Relaxed point defects in BaZnGe (P63/mmc)

Each is one defect in a periodic cell, named by the atoms that it adds and removes. Nearby atoms may have rearranged, and its site needn't be the most stable one. Unless it was free, the lattice is the bulk crystal's, which may come from another functional.

One Ba vacancy (Ba17Ge18Zn18), relaxed in r2SCAN:
53
Lattice="0 0 9.782 13.2677 0 0 -6.6339 11.4902 0" pbc="T T T"
Ba 4.311 0 0
Ba 8.956 0 0
Ba -2.156 3.734 0
Ba 2.156 3.734 0
Ba 6.634 3.83 0.037
Ba -4.478 7.756 0
Ba 4.478 7.756 0
Ge 6.634 1.271 2.423
Ge 0 5.1 2.409
Ge 4.418 5.11 2.423
Ge 8.85 5.11 2.423
Zn -2.212 6.383 2.4
Zn 2.212 6.383 2.4
Ge -2.217 8.94 2.409
Ge 2.217 8.94 2.409
Zn 0 10.214 2.4
Zn 0 2.475 2.45
Zn 4.416 2.55 2.465
Zn 8.851 2.55 2.465
Zn 6.634 6.391 2.465
Zn -4.49 10.253 2.45
Zn 4.49 10.253 2.45
Ge 2.232 1.289 2.56
Ge 11.035 1.289 2.56
Ge 6.634 8.912 2.56
Ba 0 0 4.891
Ba 4.428 0 4.891
Ba 8.839 0 4.891
Ba -2.214 3.835 4.891
Ba 2.214 3.835 4.891
Ba 6.634 3.83 4.908
Ba -4.42 7.655 4.891
Ba 0 7.66 4.874
Ba 4.42 7.655 4.891
Ge 0 2.578 7.222
Ge -4.401 10.201 7.222
Ge 4.401 10.201 7.222
Zn 2.144 1.238 7.332
Zn 11.124 1.238 7.332
Zn 0 5.1 7.317
Zn -2.218 8.94 7.317
Zn 2.218 8.94 7.317
Zn 6.634 9.015 7.332
Zn 6.634 1.276 7.382
Ge 4.417 2.55 7.373
Ge 8.851 2.55 7.373
Zn 4.422 5.107 7.382
Zn 8.846 5.107 7.382
Ge -2.216 6.381 7.359
Ge 2.216 6.381 7.359
Ge 6.634 6.39 7.373
Ge 0 10.219 7.359
Ba 0 7.66 9.745

One Zn vacancy (Ba18Ge18Zn17), relaxed in r2SCAN:
53
Lattice="0 0 9.782 13.2677 0 0 -6.6339 11.4902 0" pbc="T T T"
Ba 0 0.072 0.091
Ba -2.149 3.794 0.091
Ba 2.149 3.794 0.091
Ge 2.342 1.201 2.445
Ge 10.925 1.201 2.445
Ge 6.634 1.253 2.445
Zn 4.445 2.543 2.445
Zn 8.822 2.543 2.445
Ge 4.424 5.108 2.445
Ge 8.844 5.108 2.445
Ge 0 5.258 2.445
Zn -2.214 6.408 2.445
Zn 2.214 6.408 2.445
Zn 6.634 6.383 2.445
Ge -2.191 8.949 2.445
Ge 2.191 8.949 2.445
Ge 6.634 8.935 2.445
Zn -4.402 10.199 2.445
Zn 0 10.213 2.445
Zn 4.402 10.199 2.445
Ba 0 0.072 4.8
Ba -2.149 3.794 4.8
Ba 2.149 3.794 4.8
Ba 6.634 3.842 4.899
Ba 0 7.669 4.939
Ba 4.433 7.654 4.899
Ba 8.835 7.654 4.899
Ba -2.204 11.486 4.939
Ba 2.204 11.486 4.939
Zn 2.199 1.284 7.336
Zn 6.634 1.3 7.336
Zn 11.069 1.284 7.336
Ge 0 2.553 7.336
Ge 4.405 2.566 7.336
Ge 8.863 2.566 7.336
Zn 0 5.092 7.336
Zn 4.402 5.095 7.336
Zn 8.865 5.095 7.336
Ge -2.214 6.362 7.336
Ge 2.214 6.362 7.336
Ge 6.634 6.383 7.336
Zn -2.231 8.925 7.336
Zn 2.231 8.925 7.336
Zn 6.634 8.96 7.336
Ge -4.442 10.222 7.336
Ge 0 10.213 7.336
Ge 4.442 10.222 7.336
Ba 0 7.669 9.734
Ba -2.204 11.486 9.734
Ba 2.204 11.486 9.734
Ba 6.634 3.842 9.774
Ba 4.433 7.654 9.774
Ba 8.835 7.654 9.774

One Ge vacancy (Ba18Ge17Zn18), relaxed in r2SCAN:
53
Lattice="0 0 9.782 13.2677 0 0 -6.6339 11.4902 0" pbc="T T T"
Ba 6.634 3.834 0.019
Ba 4.426 7.658 0.019
Ba 8.842 7.658 0.019
Ba 0 7.674 0.054
Ba -2.199 11.483 0.054
Ba 2.199 11.483 0.054
Ge 2.194 1.286 2.445
Ge 6.634 1.287 2.445
Ge 11.073 1.286 2.445
Zn 0 2.553 2.445
Zn 4.411 2.564 2.445
Zn 8.857 2.564 2.445
Ge 0 5.087 2.445
Ge 4.415 5.102 2.445
Ge 8.853 5.102 2.445
Zn -2.214 6.368 2.445
Zn 2.214 6.368 2.445
Zn 6.634 6.383 2.445
Ge -2.22 8.932 2.445
Ge 2.22 8.932 2.445
Ge 6.634 8.946 2.445
Zn -4.437 10.219 2.445
Zn 0 10.213 2.445
Zn 4.437 10.219 2.445
Ba 0 7.674 4.837
Ba -2.199 11.483 4.837
Ba 2.199 11.483 4.837
Ba 2.214 3.832 4.916
Ba 6.634 3.834 4.872
Ba 11.053 3.832 4.916
Ba 4.426 7.658 4.872
Ba 8.842 7.658 4.872
Ba 6.634 11.487 4.916
Zn 2.413 1.16 7.336
Zn 6.634 1.242 7.336
Zn 10.855 1.16 7.336
Ge 4.458 2.571 7.336
Ge 8.81 2.571 7.336
Zn 4.445 5.12 7.336
Zn 8.822 5.12 7.336
Zn 0 5.34 7.336
Ge -2.244 6.405 7.336
Ge 2.244 6.405 7.336
Ge 6.634 6.383 7.336
Zn 6.634 8.91 7.336
Zn -2.181 8.954 7.336
Zn 2.181 8.954 7.336
Ge -4.42 10.175 7.336
Ge 0 10.213 7.336
Ge 4.42 10.175 7.336
Ba 2.214 3.832 9.757
Ba 11.053 3.832 9.757
Ba 6.634 11.487 9.757
